Relaxed structures from a DFT study of interstitial O near the interface of amorphous SiO2 on amorphous InGaZnO4

They can include metastable forms and reference structures, such as a clean host or a free molecule. Learned potentials proposed many of the starting structures, and made any amorphous part.

A periodic cell (Ga20In20O151Si35Zn20, charge +2), relaxed in r2SCAN:
246
Lattice="11 0 0 0 11 0 0 0 26.3236" pbc="T T T"
Si 9.343 10.094 0.125
O 4.758 10.296 0.093
O 7.653 9.942 0.218
O 6.746 1.893 0.399
O 1.588 7.517 0.387
O 9.764 0.564 0.509
Zn 8.843 2.171 0.606
O 4.672 3.743 0.578
Zn 0.441 5.849 0.606
Ga 6.31 0.158 0.727
O 2.201 2.509 0.745
O 2.073 10.426 0.752
In 5.392 5.796 0.877
O 9.521 6.141 0.893
O 6.549 7.525 1.187
O 10.054 9.05 1.19
Ga 1.056 8.91 1.629
In 8.539 7.642 1.868
Zn 3.013 3.893 1.974
In 1.925 1.026 2.213
O 9.014 3.263 2.193
O 1.032 4.727 2.219
O 6.078 10.816 2.501
O 4.313 5.412 2.664
O 2.871 8.488 2.707
Zn 4.702 9.375 2.657
Ga 10.672 3.588 2.851
O 0.591 7.432 2.931
O 0.788 10.227 3.102
O 6.011 2.855 3.189
O 0.418 1.984 3.289
O 10.229 7.117 3.262
O 3.519 10.95 3.312
Zn 7.862 2.482 3.49
O 3.132 2.574 3.472
Zn 3.666 6.995 3.705
O 8.066 8.576 3.738
Ga 5.559 4.53 3.784
O 7.027 5.636 3.942
Zn 7.395 10.334 3.892
In 5.02 1.229 4.009
Zn 0.847 5.715 4.06
Ga 2.3 9.758 4.062
O 8.576 0.838 4.272
O 5.127 8.23 4.295
O 10.377 4.423 4.561
In 10.677 0.605 4.665
Zn 6.774 7.378 4.92
O 2.462 6.159 4.967
In 9.778 8.233 4.979
Ga 2.573 2.247 5.206
O 6.156 10.927 5.302
O 1.746 0.617 5.416
In 8.42 4.924 5.385
O 4.792 4.602 5.462
O 7.304 3.144 5.612
O 2.627 9.014 5.674
O 10.632 9.848 5.801
O 4.278 1.919 5.942
O 8.498 6.928 5.967
Zn 5.03 9.33 5.978
O 0.158 6.985 6.087
O 1.882 3.595 6.312
Ga 3.203 5.006 6.329
In 7.916 1.229 6.386
O 10.112 1.818 6.368
Zn 10.877 3.615 6.409
Ga 1.875 7.528 6.483
Ga 5.651 3.502 6.736
O 6.191 7.953 6.979
In 2.004 10.5 7.22
O 9.447 4.751 7.316
O 8.198 10.459 7.434
O 3.01 6.432 7.456
Ga 10.012 6.593 7.548
O 4.236 10.152 7.568
Ga 4.514 0.97 7.671
O 6.147 1.824 7.652
O 6.583 4.897 7.7
Zn 10.061 9.829 7.688
O 4.012 3.93 7.911
Ga 7.526 8.809 7.913
O 2.754 1.269 8.23
O 1.538 8.64 8.16
O 9.239 8.117 8.304
Zn 10.352 1.652 8.386
Ga 2.401 3.051 8.447
Zn 5.654 6.599 8.374
O 0.34 0.012 8.5
O 8.497 2.209 8.503
Ga 7.964 4.025 8.622
O 0.554 3.243 8.755
O 0.372 6.137 8.791
In 2.279 6.979 9.395
Ga 6.814 1.462 9.455
O 4.35 7.634 9.498
O 6.857 9.1 9.62
O 5.042 0.698 9.716
Ga 10.772 4.661 9.681
Zn 4.853 4.135 9.833
In 4.764 9.605 9.753
O 8.937 4.917 9.944
O 6.631 3.288 9.968
Zn 0.926 9.645 9.966
O 3.143 3.054 10.245
O 6.249 6.083 10.433
O 3.455 5.579 10.578
O 2.825 10.112 10.723
O 10.307 10.335 10.823
O 7.685 0.693 10.909
In 3.118 1.125 10.921
In 8.375 9.569 10.946
O 1.356 8.024 11.076
Ga 7.904 5.864 11.218
O 0.529 4.977 11.337
Ga 4.753 6.739 11.326
O 9.786 2.538 11.403
Zn 2.368 4.276 11.528
O 8.924 7.336 11.666
Ga 10.573 0.902 11.806
In 7.765 2.692 11.836
O 1.266 1.606 11.939
O 4.752 8.514 12.04
O 5.729 2.517 12.383
In 0.142 6.913 12.359
Zn 10.595 3.844 12.631
O 7.604 4.67 12.596
In 2.685 8.957 12.727
O 7.57 9.474 12.881
O 3.599 1.088 13.009
O 4.546 5.721 13.069
O 9.89 0.054 13.364
O 2.176 6.878 13.375
Si 5.085 1.512 13.521
O 2.427 4.173 13.456
O 10.229 5.509 13.643
Zn 8.5 7.88 13.594
Ga 5.726 9.182 13.55
O 5.922 0.127 13.669
Zn 7.896 0.214 13.738
O 10.393 8.405 13.675
O 1.341 10.202 13.727
In 5.939 4.251 13.88
Si 3.092 5.627 13.897
In 1.894 2.013 13.965
O 8.2 2.105 14.008
O 10.84 2.668 14.132
Si 10.812 9.904 14.126
O 6.604 7.708 14.369
O 4.048 9.214 14.509
O 5.042 2.553 14.741
Si 9.45 2.554 14.98
Si 9.752 5.464 15.192
O 8.632 6.659 15.383
O 9.075 4.037 15.518
O 6.357 5.271 15.546
O 3.415 5.648 15.478
Si 6.976 6.717 15.624
O 10.341 10.049 15.679
O 2.142 2.023 15.937
O 0.017 5.705 16.14
Si 4.024 9.682 16.089
O 9.7 1.556 16.214
O 5.362 10.57 16.262
O 7.877 10.764 16.436
O 2.716 10.52 16.499
Si 9.479 0.012 16.65
O 4.392 3.733 17.038
Si 3.576 5.108 17.01
O 6.619 7.411 17.026
Si 2.456 1.01 17.133
O 4.183 8.444 17.097
Si 6.492 0.173 17.229
O 6.29 1.775 17.343
O 2.076 4.929 17.609
Si 0.566 5.508 17.642
Si 4.959 2.525 17.926
Si 5.234 7.496 17.88
O 3.773 1.421 18
O 4.441 6.099 17.963
O 1.222 0.978 18.169
O 9.905 10.759 18.173
O 0.57 6.988 18.299
O 10.575 4.534 18.48
O 6.455 10.534 18.712
Si 10.899 0.716 19.04
O 10.038 2.063 19.299
O 5.729 8.078 19.315
O 5.386 3.088 19.387
O 2.608 8.089 19.62
Si 1.16 7.366 19.743
Si 10.338 3.573 19.762
Si 5.866 9.605 19.895
O 4.341 9.964 20.328
O 0.304 0.02 20.428
O 3.147 3.998 20.366
O 0.173 8.383 20.521
Si 4.726 3.856 20.632
O 1.35 6.004 20.584
O 0.677 3.482 20.651
O 9.142 4.144 20.723
O 5.277 5.373 20.826
Si 3.338 8.823 20.875
Si 1.803 4.536 21.057
O 6.737 9.771 21.24
Si 0.618 9.725 21.327
O 2.187 9.579 21.721
O 4.074 7.664 21.758
O 4.987 3.03 21.998
Si 5.044 6.404 22.049
Si 8.853 3.978 22.305
O 6.516 6.956 22.394
O 7.565 3.05 22.556
O 1.985 4.618 22.654
O 10.829 9.853 22.711
O 6.081 0.844 22.835
Si 6.753 10.375 22.762
O 8.923 8.049 22.887
Si 6.122 2.44 22.977
O 10.194 3.435 23.026
O 8.566 5.415 23.091
O 8.327 10.61 23.114
Si 7.862 6.899 23.237
O 4.425 5.54 23.306
Si 9.449 9.5 23.421
Si 2.963 5.042 23.846
O 6.066 9.394 23.83
O 5.776 2.873 24.51
Si 10.614 3.434 24.594
O 2.37 6.371 24.584
O 0.779 2.343 24.842
O 2.998 3.728 24.819
O 7.548 6.945 24.842
O 2.889 9.11 25.009
O 9.738 9.476 25.009
O 3.039 0.942 25.144
O 10.949 4.92 25.202
O 9.175 3.161 25.342
Si 2.288 2.389 25.441
In 8.72 5.264 25.573
Si 2.785 7.572 25.578
In 6.165 8.457 25.608
Si 3.186 10.477 25.858
Si 5.967 3.209 26.076
O 4.325 7.246 26.076
O 6.896 4.553 26.296

A periodic cell (Ga20In20O151Si35Zn20, charge +2), relaxed in r2SCAN:
246
Lattice="11 0 0 0 11 0 0 0 26.3236" pbc="T T T"
O 6.942 4.519 0.026
Si 9.326 10.04 0.097
O 4.763 10.252 0.077
O 7.632 9.924 0.192
O 6.747 1.859 0.402
O 9.791 0.502 0.455
Zn 0.652 5.677 0.472
O 1.594 7.451 0.514
Zn 8.857 2.094 0.598
O 4.684 3.737 0.561
Ga 6.291 0.127 0.74
O 2.192 2.495 0.724
O 9.689 6.112 0.792
O 2.098 10.394 0.805
In 5.404 5.767 0.908
O 6.57 7.488 1.135
O 9.969 8.978 1.184
In 8.444 7.745 1.927
Ga 0.99 8.717 1.895
Zn 3.029 3.862 1.986
O 9.21 5.767 2.108
In 1.889 0.997 2.189
O 9.064 3.15 2.187
O 1.071 4.723 2.166
O 6.079 10.785 2.512
O 4.315 5.406 2.673
Zn 4.643 9.387 2.72
O 2.771 8.471 2.833
Ga 10.688 3.634 2.878
O 0.096 7.524 3.13
O 0.758 10.258 3.13
O 6.008 2.867 3.176
O 0.456 2.029 3.331
O 3.519 10.948 3.321
O 3.147 2.548 3.461
Zn 7.853 2.499 3.509
Ga 5.559 4.533 3.809
Zn 3.696 6.996 3.759
O 8.161 8.611 3.773
Zn 0.83 5.9 3.891
Zn 7.4 10.339 3.932
In 5.026 1.234 4.016
O 6.994 5.663 3.996
Ga 2.264 9.855 4.155
O 8.57 0.859 4.279
O 5.162 8.23 4.285
O 10.394 4.517 4.532
In 10.659 0.622 4.67
In 10 8.175 4.783
O 2.438 6.141 4.94
Zn 6.843 7.419 4.967
Ga 2.564 2.23 5.189
O 6.148 10.928 5.313
O 1.763 0.574 5.409
In 8.425 4.952 5.391
O 4.766 4.58 5.466
O 7.308 3.164 5.595
O 2.673 9.024 5.712
O 10.602 9.847 5.766
O 4.262 1.902 5.94
O 8.634 6.968 5.883
Zn 5.029 9.33 5.983
O 0.211 7.009 6.118
O 1.88 3.569 6.308
Ga 3.168 4.994 6.304
In 7.929 1.259 6.394
O 10.13 1.861 6.352
Zn 10.887 3.668 6.364
Ga 1.915 7.532 6.498
Ga 5.646 3.523 6.752
O 6.237 7.956 6.957
O 9.457 4.777 7.312
In 2.025 10.5 7.258
O 3.043 6.418 7.446
Ga 10.012 6.64 7.514
O 8.186 10.518 7.491
O 6.15 1.85 7.642
Zn 10.053 9.83 7.625
O 4.263 10.155 7.589
Ga 4.527 0.977 7.672
O 6.6 4.92 7.683
O 4.017 3.925 7.917
Ga 7.534 8.847 7.914
O 2.764 1.268 8.243
O 1.575 8.645 8.187
O 9.235 8.141 8.312
Zn 10.372 1.672 8.364
Zn 5.663 6.612 8.369
O 0.324 0.004 8.482
O 8.509 2.23 8.489
Ga 2.408 3.05 8.454
Ga 7.976 4.044 8.615
O 0.568 3.255 8.763
O 0.372 6.165 8.782
Ga 6.837 1.469 9.442
In 2.291 6.97 9.395
O 4.361 7.637 9.492
O 6.857 9.095 9.623
O 5.063 0.709 9.714
Ga 10.78 4.687 9.664
Zn 4.859 4.131 9.838
In 4.772 9.613 9.762
O 8.946 4.921 9.947
O 6.643 3.299 9.956
Zn 0.928 9.637 9.956
O 3.152 3.056 10.252
O 6.26 6.088 10.43
O 3.465 5.581 10.581
O 2.835 10.121 10.726
O 10.329 10.336 10.829
O 7.706 0.7 10.9
In 3.137 1.131 10.932
In 8.395 9.569 10.921
O 1.371 8.027 11.079
Ga 7.915 5.874 11.214
O 0.535 4.987 11.328
Ga 4.765 6.744 11.322
O 9.794 2.54 11.401
Zn 2.37 4.279 11.527
O 8.937 7.343 11.661
Ga 10.588 0.909 11.802
In 7.771 2.707 11.821
O 1.28 1.615 11.943
O 4.761 8.518 12.036
O 5.737 2.522 12.373
In 0.152 6.918 12.356
Zn 10.603 3.849 12.619
O 7.613 4.679 12.594
In 2.692 8.962 12.724
O 7.578 9.48 12.855
O 3.611 1.099 13.02
O 4.558 5.729 13.069
O 9.902 0.06 13.36
O 2.185 6.884 13.378
Si 5.101 1.525 13.522
O 2.438 4.18 13.456
Ga 5.738 9.193 13.541
O 10.235 5.512 13.634
Zn 8.509 7.894 13.584
O 5.936 0.135 13.662
Zn 7.909 0.227 13.686
O 10.401 8.41 13.674
O 1.35 10.204 13.73
In 5.952 4.258 13.881
Si 3.104 5.634 13.895
In 1.903 2.024 13.969
O 8.209 2.11 13.997
O 10.848 2.679 14.128
Si 10.819 9.909 14.125
O 6.624 7.731 14.373
O 4.061 9.224 14.503
O 5.071 2.558 14.746
Si 9.457 2.558 14.972
Si 9.758 5.467 15.183
O 8.645 6.664 15.383
O 9.079 4.041 15.512
O 6.361 5.29 15.543
O 3.425 5.652 15.478
Si 6.99 6.731 15.623
O 10.343 10.053 15.676
O 2.139 2.032 15.942
O 0.032 5.703 16.125
Si 4.033 9.694 16.082
O 9.704 1.561 16.208
O 5.364 10.592 16.26
O 7.88 10.769 16.448
O 2.72 10.525 16.493
Si 9.482 0.017 16.646
O 4.4 3.739 17.049
Si 3.589 5.114 17.008
O 6.633 7.422 17.029
Si 2.46 1.014 17.128
O 4.197 8.457 17.091
Si 6.496 0.184 17.23
O 6.298 1.785 17.363
O 2.088 4.938 17.611
Si 0.578 5.514 17.627
Si 4.958 2.526 17.934
Si 5.243 7.505 17.873
O 3.776 1.42 18
O 4.45 6.109 17.961
O 1.234 0.974 18.177
O 9.912 10.764 18.169
O 0.574 6.995 18.284
O 10.584 4.542 18.466
O 6.45 10.538 18.712
Si 10.905 0.719 19.034
O 10.047 2.071 19.288
O 5.726 8.081 19.317
O 5.363 3.08 19.408
O 2.608 8.102 19.61
Si 10.338 3.582 19.743
Si 1.16 7.379 19.726
Si 5.863 9.608 19.891
O 4.342 9.97 20.335
O 0.294 0.035 20.435
O 3.124 3.994 20.41
O 0.168 8.397 20.498
O 1.349 6.025 20.582
O 0.653 3.51 20.666
Si 4.704 3.842 20.654
O 9.124 4.147 20.691
O 5.256 5.357 20.852
Si 3.333 8.831 20.87
Si 1.781 4.56 21.076
O 6.738 9.773 21.235
Si 0.612 9.731 21.317
O 2.179 9.583 21.716
O 4.061 7.667 21.756
O 4.963 3.014 22.023
Si 5.016 6.401 22.059
Si 8.834 3.945 22.262
O 6.495 6.931 22.412
O 7.547 3.021 22.511
O 1.938 4.668 22.68
O 10.818 9.837 22.703
O 8.917 8.019 22.846
Si 6.745 10.356 22.763
O 6.071 0.824 22.867
Si 6.114 2.422 22.98
O 10.164 3.378 22.988
O 8.551 5.376 23.079
O 8.318 10.583 23.126
Si 7.858 6.878 23.221
O 4.381 5.564 23.331
Si 9.441 9.466 23.405
O 6.058 9.349 23.806
Si 2.941 5.022 23.877
O 5.822 2.894 24.513
Si 10.596 3.356 24.549
O 2.341 6.285 24.735
O 0.779 2.298 24.81
O 2.999 3.666 24.785
O 7.581 6.914 24.837
O 9.72 9.395 24.992
O 3.031 0.889 25.142
O 10.903 4.866 25.142
O 2.854 9.053 25.063
O 9.167 3.087 25.315
Si 2.288 2.336 25.427
In 8.69 5.181 25.465
In 6.139 8.445 25.596
Si 2.772 7.539 25.678
Si 3.164 10.435 25.898
Si 5.99 3.188 26.09
O 4.326 7.224 26.126

A periodic cell (Ga20In20O151Si35Zn20, charge +2), relaxed in r2SCAN:
246
Lattice="11 0 0 0 11 0 0 0 26.3236" pbc="T T T"
O 6.806 4.474 0.066
Si 9.328 10.012 0.134
O 7.656 10.016 0.174
O 4.579 10.276 0.235
O 6.66 1.839 0.419
Zn 0.484 5.694 0.406
O 9.861 0.501 0.582
Zn 8.717 2.104 0.594
O 1.906 2.276 0.572
O 4.535 3.66 0.646
O 1.618 7.365 0.56
Ga 6.239 0.098 0.735
O 1.907 10.24 0.677
O 9.621 5.971 0.879
In 5.445 5.78 1.079
O 6.76 7.405 1.093
O 10.011 8.955 1.162
In 0.789 0.745 1.557
Zn 2.758 3.599 1.752
Ga 0.953 8.588 1.911
In 8.703 7.414 1.955
O 1.024 4.657 2.065
O 9.005 3.174 2.165
Zn 4.259 9.685 2.243
O 6.027 10.675 2.494
O 4.205 5.522 2.682
Ga 10.652 3.614 2.828
O 2.75 8.573 2.823
O 0 7.392 3.094
O 0.617 10.186 3.087
O 0.408 1.969 3.177
O 5.88 2.765 3.228
O 3.439 0.166 3.276
O 7.977 5.55 3.329
Zn 7.763 2.632 3.517
O 3.132 3.136 3.635
O 6.696 5.91 3.65
O 8.222 8.55 3.645
Ga 4.743 4.105 3.744
Zn 0.942 5.822 3.792
Zn 3.727 7.123 3.776
Zn 7.465 10.262 3.827
In 5.134 1.01 4.076
Ga 2.208 10.083 4.092
O 8.501 0.907 4.213
O 10.525 4.474 4.506
O 5.184 8.173 4.479
In 10.593 0.691 4.665
In 9.98 8.178 4.77
O 2.436 6.21 4.943
Zn 6.81 7.459 5.048
Ga 2.587 2.241 5.146
O 1.681 0.649 5.369
In 8.611 4.901 5.419
O 6.291 10.807 5.356
O 7.361 3.26 5.539
O 4.831 4.69 5.485
O 2.568 9.127 5.632
O 8.487 6.91 5.719
O 10.42 9.91 5.724
O 4.26 1.82 5.858
Zn 5.021 9.328 6.034
O 0.157 7.07 6.149
O 10.103 1.94 6.314
Ga 3.204 5.054 6.323
In 7.944 1.273 6.351
O 1.962 3.58 6.36
Zn 10.992 3.682 6.447
Ga 1.902 7.593 6.451
Ga 5.749 3.652 6.757
O 6.328 8.004 7.021
In 2.058 10.546 7.25
O 9.569 4.855 7.333
O 3.016 6.482 7.429
O 6.19 1.936 7.555
Zn 10.086 9.891 7.631
O 4.281 10.185 7.576
Ga 4.581 1.018 7.66
O 6.705 4.999 7.7
Ga 10.146 6.665 7.657
O 8.198 10.649 7.654
O 4.096 3.97 7.91
Ga 7.581 8.946 7.977
O 2.817 1.308 8.21
O 9.27 8.175 8.244
O 1.59 8.674 8.162
O 0.372 0.056 8.438
Zn 10.386 1.692 8.363
Ga 2.46 3.086 8.418
O 8.544 2.295 8.477
Zn 5.818 6.67 8.481
O 0.604 3.283 8.74
Ga 8.018 4.086 8.673
O 0.456 6.178 8.885
Ga 6.926 1.49 9.391
In 2.371 7.039 9.4
O 4.431 7.677 9.49
O 5.143 0.747 9.63
Ga 10.844 4.668 9.728
O 6.905 9.089 9.688
Zn 4.892 4.138 9.85
In 4.827 9.656 9.793
O 6.677 3.323 9.944
O 9.011 4.982 9.958
Zn 0.978 9.68 9.97
O 3.176 3.088 10.231
O 6.33 6.135 10.466
O 3.536 5.61 10.584
O 2.901 10.165 10.714
O 10.363 10.381 10.809
O 7.739 0.731 10.882
In 3.155 1.174 10.935
In 8.434 9.637 10.984
O 1.447 8.057 11.103
Ga 7.98 5.898 11.265
O 9.817 2.584 11.406
O 0.595 4.987 11.376
Ga 4.819 6.759 11.365
Zn 2.438 4.313 11.545
O 9 7.368 11.685
Ga 10.608 0.944 11.797
In 7.786 2.695 11.836
O 1.304 1.647 11.939
O 4.798 8.54 12.053
O 5.753 2.54 12.376
In 0.207 6.937 12.367
O 7.646 4.677 12.605
Zn 10.626 3.866 12.657
In 2.732 8.978 12.754
O 7.621 9.501 12.903
O 3.638 1.12 13.015
O 4.604 5.744 13.094
O 9.94 0.087 13.357
O 2.23 6.893 13.406
Si 5.127 1.543 13.531
O 2.492 4.187 13.469
O 10.248 5.541 13.641
Zn 8.565 7.912 13.615
Ga 5.783 9.206 13.568
O 5.955 0.15 13.677
O 10.462 8.435 13.677
O 1.394 10.244 13.743
Zn 7.935 0.239 13.758
In 5.995 4.258 13.912
Si 3.147 5.641 13.921
In 1.927 2.024 13.972
O 8.236 2.128 14.015
Si 10.858 9.941 14.122
O 10.879 2.688 14.156
O 6.659 7.74 14.401
O 4.102 9.223 14.527
O 5.103 2.562 14.765
Si 9.483 2.569 14.993
Si 9.786 5.481 15.194
O 8.681 6.681 15.417
O 9.109 4.055 15.528
O 3.465 5.649 15.504
O 6.402 5.297 15.569
Si 7.022 6.742 15.649
O 10.352 10.067 15.667
O 2.187 2.029 15.94
O 0.076 5.699 16.117
Si 4.066 9.685 16.106
O 9.712 1.563 16.228
O 5.393 10.585 16.305
O 2.745 10.513 16.498
O 7.896 10.766 16.506
Si 9.502 0.015 16.662
Si 3.614 5.112 17.036
Si 2.491 1.005 17.124
O 4.419 3.732 17.085
O 6.66 7.426 17.06
O 4.219 8.449 17.119
Si 6.512 0.176 17.292
O 6.319 1.778 17.429
O 2.109 4.954 17.634
Si 0.591 5.506 17.629
Si 5.269 7.498 17.902
O 3.796 1.401 18.014
Si 4.967 2.517 17.972
O 4.48 6.1 17.991
O 1.26 0.972 18.161
O 9.959 10.729 18.172
O 0.543 6.984 18.292
O 10.592 4.521 18.447
O 6.444 10.53 18.78
Si 10.941 0.705 19.023
O 10.065 2.043 19.251
O 5.734 8.066 19.356
O 5.323 3.062 19.463
O 2.568 8.074 19.632
Si 10.312 3.556 19.714
Si 1.104 7.381 19.738
Si 5.835 9.59 19.944
O 0.346 0.052 20.433
O 3.082 4.074 20.406
O 4.301 9.929 20.362
O 0.118 8.423 20.485
O 9.033 4.058 20.601
O 1.251 6.043 20.625
O 0.604 3.52 20.678
Si 4.647 3.837 20.689
O 5.282 5.317 20.921
Si 3.296 8.786 20.897
Si 1.722 4.581 21.088
Si 0.592 9.737 21.319
O 6.661 9.744 21.325
O 4.013 7.613 21.78
O 2.143 9.534 21.754
O 4.809 2.977 22.059
Si 4.992 6.371 22.11
Si 8.719 3.928 22.177
O 7.386 3.082 22.494
O 6.435 6.975 22.495
O 1.891 4.662 22.693
O 10.764 9.881 22.681
Si 6.683 10.364 22.838
O 5.997 0.828 22.903
O 10.007 3.292 22.919
O 8.549 5.399 22.889
O 8.871 8.058 22.878
Si 5.993 2.428 23.006
Si 7.869 6.841 23.184
O 8.261 10.612 23.163
O 4.348 5.507 23.362
Si 9.403 9.507 23.407
Si 2.911 4.938 23.893
O 6.013 9.418 23.962
Si 10.473 3.299 24.462
O 0.642 2.184 24.631
O 5.694 2.868 24.552
O 2.922 3.528 24.737
O 2.366 6.155 24.84
O 7.627 6.809 24.804
O 2.888 0.754 25.019
O 2.873 8.923 25.043
O 9.738 9.498 24.992
O 10.844 4.771 25.066
Si 2.135 2.205 25.273
O 9.072 3.023 25.295
In 8.66 5.139 25.634
In 6.273 8.3 25.606
Si 2.811 7.434 25.737
Si 3.047 10.344 25.834
Si 5.839 3.164 26.132
O 4.371 7.196 26.208

A periodic cell (Ga20In20O151Si35Zn20, charge -1, net moment 1 μB), relaxed in r2SCAN:
246
Lattice="11 0 0 0 11 0 0 0 26.3236" pbc="T T T"
O 6.909 4.518 -0.002
O 4.77 10.281 0.053
O 7.612 9.917 0.198
Si 9.307 10.027 0.185
O 6.736 1.873 0.404
O 9.711 0.519 0.497
O 1.579 7.496 0.465
O 4.659 3.739 0.559
Zn 0.439 5.804 0.551
Ga 6.298 0.139 0.741
Zn 8.862 2.155 0.674
O 2.198 2.51 0.726
O 9.581 6.272 0.668
O 2.091 10.419 0.765
In 5.391 5.765 0.927
O 6.601 7.437 1.182
O 10.001 9.01 1.27
Ga 0.994 8.833 1.776
Zn 2.938 3.924 2.018
In 8.564 7.446 1.99
In 1.931 1.016 2.204
O 9.015 3.338 2.191
O 1.018 4.752 2.176
O 6.064 10.817 2.506
O 4.27 5.405 2.678
O 2.863 8.509 2.743
Zn 4.696 9.387 2.748
Ga 10.688 3.604 2.88
O 0.805 10.304 3.085
O 0.374 1.957 3.202
O 5.985 2.883 3.191
O 0.466 7.704 3.255
O 3.526 10.965 3.345
O 3.08 2.581 3.47
Zn 7.854 2.585 3.521
O 9.638 6.372 3.474
O 8.087 8.623 3.712
Ga 5.538 4.553 3.809
Zn 3.619 7.005 3.751
O 6.972 5.688 3.923
Zn 7.434 10.364 3.893
In 5.034 1.238 4.027
Zn 0.705 5.867 3.955
Ga 2.269 9.798 4.098
O 8.555 0.917 4.237
O 5.111 8.222 4.32
In 10.642 0.62 4.64
O 10.499 4.267 4.643
In 9.907 8.129 4.746
O 2.398 6.113 4.942
Zn 6.823 7.446 4.932
Ga 2.542 2.227 5.206
In 8.575 5.062 5.206
O 6.172 10.943 5.3
O 1.713 0.596 5.407
O 4.764 4.598 5.473
O 7.364 3.273 5.594
O 2.602 9.014 5.686
O 10.509 9.828 5.699
O 4.234 1.888 5.915
O 8.531 7.008 6.008
Zn 5.042 9.356 5.974
O 0.149 6.991 6.12
Ga 3.155 4.995 6.305
In 7.937 1.297 6.36
O 10.11 1.78 6.377
O 1.886 3.551 6.367
Zn 10.852 3.584 6.489
Ga 1.855 7.522 6.491
Ga 5.707 3.6 6.749
O 6.183 7.999 6.987
In 1.997 10.505 7.235
O 9.421 4.794 7.308
O 2.992 6.41 7.448
Ga 9.946 6.663 7.525
O 8.149 10.557 7.509
Ga 4.511 1.017 7.645
O 6.144 1.895 7.592
Zn 10.025 9.86 7.571
O 4.232 10.188 7.552
O 6.56 4.97 7.751
O 4.02 3.922 7.914
Ga 7.525 8.861 7.89
O 2.745 1.274 8.235
O 1.574 8.635 8.165
Zn 10.337 1.627 8.407
Ga 2.389 3.056 8.419
Zn 5.665 6.656 8.394
O 9.224 8.188 8.355
O 8.493 2.256 8.486
O 0.316 10.981 8.467
Ga 7.99 4.08 8.575
O 0.535 3.261 8.749
O 0.331 6.192 8.802
Ga 6.84 1.496 9.397
In 2.271 6.98 9.391
O 4.335 7.654 9.505
O 6.82 9.095 9.603
O 5.053 0.739 9.659
Ga 10.767 4.697 9.664
In 4.748 9.64 9.693
Zn 4.844 4.13 9.804
O 6.626 3.318 9.938
Zn 0.911 9.646 9.948
O 8.936 4.908 9.961
O 3.116 3.064 10.237
O 6.271 6.136 10.46
O 3.467 5.584 10.584
O 2.845 10.134 10.721
O 7.676 0.712 10.861
In 3.131 1.144 10.924
In 8.364 9.631 10.858
O 10.312 10.333 10.858
O 1.377 8.024 11.094
Ga 7.915 5.861 11.232
O 0.532 4.981 11.331
Ga 4.757 6.753 11.322
O 9.771 2.529 11.424
Zn 2.366 4.285 11.527
O 8.97 7.305 11.669
Ga 10.569 0.902 11.814
In 7.735 2.703 11.781
O 1.267 1.602 11.954
O 4.737 8.507 12.059
In 0.128 6.914 12.341
O 5.718 2.518 12.365
Zn 10.584 3.838 12.618
O 7.603 4.665 12.606
In 2.681 8.951 12.704
O 7.554 9.48 12.786
O 3.598 1.113 13.022
O 4.55 5.726 13.088
O 9.918 0.068 13.402
O 2.17 6.875 13.398
Si 5.093 1.54 13.53
O 2.435 4.173 13.463
Zn 8.501 7.922 13.536
Ga 5.743 9.208 13.519
Zn 7.896 0.235 13.6
O 5.917 0.138 13.666
O 10.236 5.502 13.651
O 10.397 8.401 13.695
O 1.362 10.177 13.758
In 5.937 4.221 13.887
Si 3.096 5.63 13.898
In 1.899 2.023 13.973
O 8.204 2.108 13.991
Si 10.824 9.899 14.135
O 10.851 2.683 14.152
O 6.65 7.78 14.406
O 4.063 9.22 14.512
O 5.053 2.536 14.779
Si 9.447 2.543 14.964
Si 9.743 5.449 15.187
O 8.643 6.645 15.419
O 9.07 4.023 15.53
O 6.333 5.311 15.527
O 3.396 5.645 15.493
Si 6.991 6.737 15.617
O 10.36 10.037 15.699
O 2.083 2.004 15.962
O 0.018 5.673 16.145
Si 4.037 9.685 16.077
O 9.683 1.547 16.215
O 5.365 10.579 16.288
O 2.724 10.509 16.513
O 7.886 10.731 16.506
Si 9.486 0.003 16.65
Si 3.578 5.113 17.015
O 6.635 7.404 17.046
Si 2.455 0.999 17.134
O 4.391 3.741 17.07
O 4.194 8.449 17.095
Si 6.498 0.171 17.248
O 6.309 1.775 17.371
O 2.081 4.934 17.637
Si 0.564 5.493 17.639
Si 4.962 2.515 17.921
Si 5.242 7.498 17.872
O 3.781 1.412 17.994
O 4.436 6.109 17.973
O 1.266 0.939 18.235
O 9.931 10.748 18.175
O 0.548 6.98 18.296
O 10.581 4.522 18.497
O 6.43 10.547 18.745
Si 10.916 0.688 19.056
O 10.061 2.042 19.311
O 5.714 8.079 19.322
O 5.375 3.054 19.403
O 2.586 8.108 19.609
Si 1.153 7.357 19.73
Si 10.335 3.556 19.771
Si 5.851 9.6 19.912
O 3.12 3.922 20.397
O 4.328 9.956 20.361
O 0.157 8.347 20.535
O 0.263 10.986 20.463
Si 4.704 3.803 20.649
O 1.382 5.99 20.55
O 0.653 3.488 20.689
O 9.12 4.108 20.716
O 5.223 5.33 20.831
Si 3.319 8.811 20.881
Si 1.798 4.529 21.072
O 6.728 9.756 21.255
Si 0.589 9.688 21.356
O 4.046 7.635 21.744
O 2.163 9.554 21.734
O 4.975 2.977 22.013
Si 5.019 6.377 22.046
Si 8.834 3.93 22.301
O 6.508 6.918 22.324
O 7.546 2.997 22.532
O 1.97 4.671 22.661
O 10.809 9.787 22.745
Si 6.746 10.325 22.795
O 6.074 0.798 22.88
O 8.9 7.999 22.909
Si 6.112 2.398 23
O 10.163 3.366 23.018
O 8.54 5.371 23.065
O 8.322 10.56 23.139
Si 7.819 6.853 23.227
O 4.408 5.537 23.318
Si 9.43 9.44 23.476
O 6.071 9.312 23.831
Si 2.947 5.04 23.879
O 5.787 2.868 24.516
Si 10.609 3.373 24.59
O 2.373 6.349 24.657
O 0.779 2.278 24.809
O 2.989 3.686 24.78
O 7.454 6.865 24.805
O 2.874 9.077 25.036
O 3.043 0.915 25.129
O 10.986 4.851 25.145
O 9.712 9.403 25.055
Si 2.282 2.354 25.434
O 9.178 3.112 25.353
In 8.707 5.218 25.552
Si 2.775 7.561 25.66
In 6.175 8.422 25.66
Si 3.182 10.455 25.878
Si 5.967 3.192 26.096
O 4.318 7.234 26.135
